Relaxed point defects in TaNb5C6 (P63/mcm)

Each is one defect in a periodic cell, named by the atoms that it adds and removes. Nearby atoms may have rearranged, and its site needn't be the most stable one. Unless it was free, the lattice is the bulk crystal's, which may come from another functional.

O in place of one C atom (C35Nb30OTa6), relaxed in r2SCAN:
72
Lattice="-8.1473 -4.7038 0 8.1473 -4.7038 0 0 0 10.5159" pbc="T T T"
Nb -2.707 -7.831 0.033
Nb 0.006 -6.278 0.01
Ta -2.723 -4.704 0.014
Ta 2.708 -4.704 0.029
Nb 0.006 -3.129 0.01
Nb -2.707 -1.577 0.033
O -6.369 -4.704 1.238
C -0.881 -7.863 1.268
C -3.639 -6.255 1.267
C 1.822 -6.285 1.265
C -0.914 -4.704 1.273
C 4.517 -4.704 1.289
C -3.639 -3.152 1.267
C 1.822 -3.123 1.265
C -0.881 -1.544 1.268
Nb -1.806 -6.277 2.63
Nb 3.615 -6.294 2.624
Nb 0.899 -4.704 2.632
Nb 6.348 -4.704 2.626
Nb -1.806 -3.131 2.63
Nb 3.615 -3.114 2.624
Nb 0.902 -7.823 2.679
Nb -4.521 -4.704 2.681
Nb 0.902 -1.585 2.679
C -0.889 -7.839 3.989
C 1.801 -6.268 3.988
C -3.615 -6.248 3.987
C -6.35 -4.704 3.959
C -0.916 -4.704 3.99
C 4.515 -4.704 3.983
C -3.615 -3.16 3.987
C 1.801 -3.14 3.988
C -0.889 -1.569 3.989
Nb -5.437 -6.266 5.258
Nb -0.005 -6.264 5.264
Ta -8.142 -4.704 5.261
Ta -2.71 -4.704 5.264
Ta 2.716 -4.704 5.252
Nb -5.437 -3.141 5.258
Nb -0.005 -3.144 5.264
Nb 5.431 -3.135 5.25
Nb -2.716 -1.569 5.25
C 0.898 -7.846 6.531
C -1.817 -6.264 6.535
C 3.616 -6.262 6.527
C -4.514 -4.704 6.531
C 0.916 -4.704 6.535
C 6.342 -4.704 6.527
C -1.817 -3.143 6.535
C 3.616 -3.146 6.527
C 0.898 -1.561 6.531
Nb -0.909 -7.83 7.886
Nb -3.618 -6.275 7.886
Nb 1.801 -6.276 7.885
Nb -6.33 -4.704 7.903
Nb -0.9 -4.704 7.9
Nb 4.534 -4.704 7.922
Nb -3.618 -3.133 7.886
Nb 1.801 -3.132 7.885
Nb -0.909 -1.578 7.886
C 0.899 -7.847 9.245
C 3.62 -6.258 9.246
C -4.511 -4.704 9.243
C 6.342 -4.704 9.247
C 3.62 -3.15 9.246
C 0.899 -1.56 9.245
C -1.814 -6.262 9.257
C 0.912 -4.704 9.255
C -1.814 -3.146 9.257
Nb 2.766 -7.757 10.405
Ta 8.066 -4.704 10.419
Nb 2.766 -1.651 10.405
